Relaxed structures from a DFT study of CCHCHCCHC(C)O adsorbed on Rh(211)

They can include metastable forms and reference structures, such as a clean host or a free molecule. Learned potentials proposed many of the starting structures, and made any amorphous part.

A slab (C7H3ORh72), relaxed in rev-vdW-DF2 with the first 36 atoms held:
83
Lattice="10.4379 0 0 -2.0876 10.227 0 0 0 25" pbc="T T F"
Rh 9.394 0.852 6
Rh 7.307 2.557 6
Rh 5.219 4.261 6
Rh 3.131 5.966 6
Rh 1.044 7.67 6
Rh -1.044 9.375 6
Rh 3.479 0 6.778
Rh 1.392 1.704 6.778
Rh -0.696 3.409 6.778
Rh 7.654 5.114 6.778
Rh 5.567 6.818 6.778
Rh 3.479 8.523 6.778
Rh 5.915 0.852 7.556
Rh 3.827 2.557 7.556
Rh 1.74 4.261 7.556
Rh -0.348 5.966 7.556
Rh 8.002 7.67 7.556
Rh 5.915 9.375 7.556
Rh 0 0 8.334
Rh 8.35 1.704 8.334
Rh 6.263 3.409 8.334
Rh 4.175 5.114 8.334
Rh 2.088 6.818 8.334
Rh 0 8.523 8.334
Rh 2.436 0.852 9.112
Rh 0.348 2.557 9.112
Rh 8.698 4.261 9.112
Rh 6.611 5.966 9.112
Rh 4.523 7.67 9.112
Rh 2.436 9.375 9.112
Rh 6.959 0 9.89
Rh 4.871 1.704 9.89
Rh 2.783 3.409 9.89
Rh 0.696 5.114 9.89
Rh -1.392 6.818 9.89
Rh 6.959 8.523 9.89
Rh 9.389 0.853 10.633
Rh 7.299 2.539 10.645
Rh 5.233 4.249 10.61
Rh 1.049 7.634 10.625
Rh -1.062 9.368 10.627
Rh 3.111 5.956 10.661
Rh 1.38 1.684 11.412
Rh 9.727 3.393 11.406
Rh 7.639 5.094 11.401
Rh 5.543 6.799 11.406
Rh 3.455 8.486 11.434
Rh 1.378 10.209 11.389
Rh 5.918 0.859 12.176
Rh 3.828 2.577 12.179
Rh 1.72 4.251 12.201
Rh -0.343 5.984 12.191
Rh 7.972 7.664 12.173
Rh 5.929 9.384 12.171
Rh -0.024 8.544 12.929
Rh 8.351 1.7 13.017
Rh 6.253 3.429 13.011
Rh 4.171 5.09 13.002
Rh 8.322 10.222 13.141
Rh 1.977 6.917 13.408
Rh 0.314 2.549 13.706
Rh 8.665 4.249 13.696
Rh 6.642 5.935 13.718
Rh 2.464 9.462 13.727
Rh 2.431 0.865 13.8
Rh 4.532 7.654 13.842
Rh 4.873 1.69 14.408
Rh 6.87 8.446 14.438
Rh 4.861 10.185 14.408
Rh 2.794 3.343 14.515
Rh 0.565 4.948 14.534
C 3.485 6.122 14.509
Rh 9.002 6.809 14.519
C -0.735 9.562 14.467
C 1.057 6.944 15.319
C -0.898 8.724 15.621
C 2.944 5.393 15.672
C -0.054 7.618 15.979
C 1.663 5.901 16.116
O 3.543 4.371 16.203
H -1.577 9.067 16.414
H -0.214 7.266 17.008
H 1.306 5.639 17.12

A slab (C7H3ORh72), relaxed in rev-vdW-DF2 with the first 36 atoms held:
83
Lattice="10.4379 0 0 -2.0876 10.227 0 0 0 25" pbc="T T F"
Rh 9.394 0.852 6
Rh 7.307 2.557 6
Rh 5.219 4.261 6
Rh 3.131 5.966 6
Rh 1.044 7.67 6
Rh -1.044 9.375 6
Rh 3.479 0 6.778
Rh 1.392 1.704 6.778
Rh -0.696 3.409 6.778
Rh 7.654 5.114 6.778
Rh 5.567 6.818 6.778
Rh 3.479 8.523 6.778
Rh 5.915 0.852 7.556
Rh 3.827 2.557 7.556
Rh 1.74 4.261 7.556
Rh -0.348 5.966 7.556
Rh 8.002 7.67 7.556
Rh 5.915 9.375 7.556
Rh 0 0 8.334
Rh 8.35 1.704 8.334
Rh 6.263 3.409 8.334
Rh 4.175 5.114 8.334
Rh 2.088 6.818 8.334
Rh 0 8.523 8.334
Rh 2.436 0.852 9.112
Rh 0.348 2.557 9.112
Rh 8.698 4.261 9.112
Rh 6.611 5.966 9.112
Rh 4.523 7.67 9.112
Rh 2.436 9.375 9.112
Rh 6.959 0 9.89
Rh 4.871 1.704 9.89
Rh 2.783 3.409 9.89
Rh 0.696 5.114 9.89
Rh -1.392 6.818 9.89
Rh 6.959 8.523 9.89
Rh 9.397 0.858 10.62
Rh 7.306 2.558 10.638
Rh 5.215 4.238 10.647
Rh 3.132 5.941 10.62
Rh 1.016 7.675 10.618
Rh -1.052 9.367 10.64
Rh 1.386 1.67 11.444
Rh 9.733 3.384 11.409
Rh 7.638 5.091 11.404
Rh 5.546 6.79 11.41
Rh 3.474 8.513 11.396
Rh 1.372 10.208 11.431
Rh 7.999 7.657 12.148
Rh 5.909 0.86 12.17
Rh 3.781 2.544 12.24
Rh 1.731 4.229 12.184
Rh -0.347 5.948 12.203
Rh 5.918 9.399 12.158
Rh 2.096 6.771 12.886
Rh 8.365 1.693 13.028
Rh 6.255 3.401 13.03
Rh -2.077 10.221 13.014
Rh 0.044 8.488 13.138
Rh 4.192 5.072 13.156
Rh 0.327 2.574 13.724
Rh 8.678 4.227 13.693
Rh 6.645 5.93 13.711
Rh 4.549 7.669 13.78
Rh 2.475 9.334 13.783
Rh 2.426 0.807 13.986
Rh 4.892 1.682 14.425
C 3.322 6.324 14.437
Rh 6.932 8.508 14.416
Rh 4.853 10.194 14.407
Rh 2.773 3.345 14.536
Rh 0.593 5.191 14.51
Rh 8.963 6.839 14.468
C -1.526 8.999 14.589
C 1.166 8.389 15.014
C 2.312 6.096 15.452
C -0.789 9.851 15.518
C 1.276 7.097 15.715
C 0.592 9.566 15.704
O 2.249 4.904 16.054
H 0.758 0.282 16.207
H 1.123 9.978 16.571
H 0.778 7.013 16.691

A slab (C7H3ORh72), relaxed in rev-vdW-DF2 with the first 36 atoms held:
83
Lattice="10.4379 0 0 -2.0876 10.227 0 0 0 25" pbc="T T F"
Rh 9.394 0.852 6
Rh 7.307 2.557 6
Rh 5.219 4.261 6
Rh 3.131 5.966 6
Rh 1.044 7.67 6
Rh -1.044 9.375 6
Rh 3.479 0 6.778
Rh 1.392 1.704 6.778
Rh -0.696 3.409 6.778
Rh 7.654 5.114 6.778
Rh 5.567 6.818 6.778
Rh 3.479 8.523 6.778
Rh 5.915 0.852 7.556
Rh 3.827 2.557 7.556
Rh 1.74 4.261 7.556
Rh -0.348 5.966 7.556
Rh 8.002 7.67 7.556
Rh 5.915 9.375 7.556
Rh 0 0 8.334
Rh 8.35 1.704 8.334
Rh 6.263 3.409 8.334
Rh 4.175 5.114 8.334
Rh 2.088 6.818 8.334
Rh 0 8.523 8.334
Rh 2.436 0.852 9.112
Rh 0.348 2.557 9.112
Rh 8.698 4.261 9.112
Rh 6.611 5.966 9.112
Rh 4.523 7.67 9.112
Rh 2.436 9.375 9.112
Rh 6.959 0 9.89
Rh 4.871 1.704 9.89
Rh 2.783 3.409 9.89
Rh 0.696 5.114 9.89
Rh -1.392 6.818 9.89
Rh 6.959 8.523 9.89
Rh 9.399 0.857 10.623
Rh 7.302 2.558 10.644
Rh 3.13 5.947 10.64
Rh 1.029 7.668 10.615
Rh -1.052 9.37 10.626
Rh 5.211 4.243 10.653
Rh 1.387 1.67 11.438
Rh 9.731 3.382 11.4
Rh 7.633 5.087 11.403
Rh 5.544 6.793 11.413
Rh 3.473 8.513 11.408
Rh 1.375 10.209 11.432
Rh 7.988 7.654 12.145
Rh 5.902 0.851 12.173
Rh 3.782 2.547 12.236
Rh 1.73 4.235 12.182
Rh -0.35 5.945 12.189
Rh 5.925 9.4 12.161
Rh 2.051 6.787 12.948
Rh 8.349 1.688 13.024
Rh 6.247 3.409 13.04
Rh -0.015 8.52 12.986
Rh -2.08 10.225 13.025
Rh 4.178 5.095 13.174
Rh 0.319 2.538 13.712
Rh 8.683 4.227 13.688
Rh 6.653 5.936 13.718
Rh 4.563 7.689 13.779
Rh 2.435 9.319 13.825
Rh 2.441 0.792 13.966
Rh 4.896 1.692 14.425
Rh 9.035 6.849 14.44
Rh 6.978 8.512 14.427
Rh 4.86 10.2 14.412
Rh 2.746 3.355 14.514
Rh 0.565 5.073 14.479
C 3.327 6.37 14.467
C -1.39 8.948 14.581
C 2.34 6.237 15.515
C 1.556 8.628 15.451
C -0.7 9.84 15.513
C 0.692 9.745 15.841
O 2.108 5.01 15.993
H 0.771 0.279 16.131
C 1.623 7.39 16.058
H 3.135 0.159 16.657
H 1.044 7.195 16.969

A slab (C7H3ORh72), relaxed in rev-vdW-DF2 with the first 36 atoms held:
83
Lattice="10.4379 0 0 -2.0876 10.227 0 0 0 25" pbc="T T F"
Rh 9.394 0.852 6
Rh 7.307 2.557 6
Rh 5.219 4.261 6
Rh 3.131 5.966 6
Rh 1.044 7.67 6
Rh -1.044 9.375 6
Rh 3.479 0 6.778
Rh 1.392 1.704 6.778
Rh -0.696 3.409 6.778
Rh 7.654 5.114 6.778
Rh 5.567 6.818 6.778
Rh 3.479 8.523 6.778
Rh 5.915 0.852 7.556
Rh 3.827 2.557 7.556
Rh 1.74 4.261 7.556
Rh -0.348 5.966 7.556
Rh 8.002 7.67 7.556
Rh 5.915 9.375 7.556
Rh 0 0 8.334
Rh 8.35 1.704 8.334
Rh 6.263 3.409 8.334
Rh 4.175 5.114 8.334
Rh 2.088 6.818 8.334
Rh 0 8.523 8.334
Rh 2.436 0.852 9.112
Rh 0.348 2.557 9.112
Rh 8.698 4.261 9.112
Rh 6.611 5.966 9.112
Rh 4.523 7.67 9.112
Rh 2.436 9.375 9.112
Rh 6.959 0 9.89
Rh 4.871 1.704 9.89
Rh 2.783 3.409 9.89
Rh 0.696 5.114 9.89
Rh -1.392 6.818 9.89
Rh 6.959 8.523 9.89
Rh 9.398 0.857 10.634
Rh 7.3 2.552 10.649
Rh 3.127 5.949 10.649
Rh 1.024 7.666 10.633
Rh 5.213 4.247 10.651
Rh -1.051 9.367 10.651
Rh 1.385 1.693 11.405
Rh 9.728 3.384 11.399
Rh 7.644 5.094 11.392
Rh 5.55 6.8 11.403
Rh 3.462 8.51 11.41
Rh 1.389 10.202 11.428
Rh 5.894 0.834 12.174
Rh 3.821 2.577 12.204
Rh 1.734 4.229 12.194
Rh -0.334 5.943 12.192
Rh 8.004 7.67 12.172
Rh 5.928 9.396 12.154
Rh 10.429 0.001 13.032
Rh 8.328 1.697 13.033
Rh 6.256 3.426 13.022
Rh 2.054 6.805 12.993
Rh -0.003 8.508 13.012
Rh 4.181 5.072 13.154
Rh 2.4 0.779 13.716
Rh 0.29 2.519 13.692
Rh 8.697 4.246 13.696
Rh 6.658 5.948 13.705
Rh 4.561 7.689 13.773
Rh 2.393 9.281 13.941
Rh 9.014 6.79 14.415
Rh 6.954 8.479 14.408
Rh 4.856 10.183 14.416
Rh 4.964 1.652 14.466
Rh 0.598 5.064 14.493
C 3.362 6.327 14.459
Rh 2.743 3.302 14.592
C 3.222 1.524 15.368
C 2.44 6.216 15.567
C 1.889 8.703 15.796
O 2.137 4.984 16.006
C 1.92 7.373 16.245
C 3.112 0.761 16.573
C 1.348 9.653 16.737
H 1.466 7.146 17.219
H 2.698 1.286 17.444
H 1.147 9.249 17.738

A slab (C7H3ORh72), relaxed in rev-vdW-DF2 with the first 36 atoms held:
83
Lattice="10.4379 0 0 -2.0876 10.227 0 0 0 25" pbc="T T F"
Rh 9.394 0.852 6
Rh 7.307 2.557 6
Rh 5.219 4.261 6
Rh 3.131 5.966 6
Rh 1.044 7.67 6
Rh -1.044 9.375 6
Rh 3.479 0 6.778
Rh 1.392 1.704 6.778
Rh -0.696 3.409 6.778
Rh 7.654 5.114 6.778
Rh 5.567 6.818 6.778
Rh 3.479 8.523 6.778
Rh 5.915 0.852 7.556
Rh 3.827 2.557 7.556
Rh 1.74 4.261 7.556
Rh -0.348 5.966 7.556
Rh 8.002 7.67 7.556
Rh 5.915 9.375 7.556
Rh 0 0 8.334
Rh 8.35 1.704 8.334
Rh 6.263 3.409 8.334
Rh 4.175 5.114 8.334
Rh 2.088 6.818 8.334
Rh 0 8.523 8.334
Rh 2.436 0.852 9.112
Rh 0.348 2.557 9.112
Rh 8.698 4.261 9.112
Rh 6.611 5.966 9.112
Rh 4.523 7.67 9.112
Rh 2.436 9.375 9.112
Rh 6.959 0 9.89
Rh 4.871 1.704 9.89
Rh 2.783 3.409 9.89
Rh 0.696 5.114 9.89
Rh -1.392 6.818 9.89
Rh 6.959 8.523 9.89
Rh 9.379 0.853 10.631
Rh 7.307 2.546 10.65
Rh 5.213 4.244 10.645
Rh 3.138 5.951 10.623
Rh 1.026 7.675 10.634
Rh -1.059 9.359 10.644
Rh 1.379 1.688 11.394
Rh 9.735 3.377 11.441
Rh 7.634 5.086 11.41
Rh 5.533 6.797 11.437
Rh 3.475 8.513 11.406
Rh 1.361 10.196 11.463
Rh 5.942 0.849 12.186
Rh 3.84 2.537 12.178
Rh 1.732 4.266 12.18
Rh -0.353 5.966 12.177
Rh 7.989 7.644 12.162
Rh 5.882 9.346 12.164
Rh 2.052 6.802 12.908
Rh 6.276 3.39 13.023
Rh 4.186 5.087 13
Rh 8.333 10.219 12.977
Rh 8.4 1.707 13.14
Rh -0.046 8.575 13.133
Rh 8.7 4.253 13.719
Rh 6.574 5.909 13.715
Rh 2.451 0.912 13.776
Rh 0.392 2.64 13.764
Rh 2.403 9.399 13.808
Rh 4.41 7.6 13.878
Rh 4.89 1.681 14.425
Rh 2.839 3.46 14.412
Rh 6.921 8.428 14.448
Rh 0.743 5.207 14.482
Rh 8.96 6.722 14.456
Rh 4.901 10.212 14.48
C 9.02 0.341 14.609
C 2.49 7.616 14.659
C 10.376 0.253 15.149
C -0.525 8.457 15.114
O 0.729 1.305 15.394
C 1.571 6.982 15.61
C -1.747 9.107 15.634
C 0.227 7.492 15.883
H 2.042 6.453 16.452
H 8.457 8.91 16.694
H -0.147 7.264 16.892
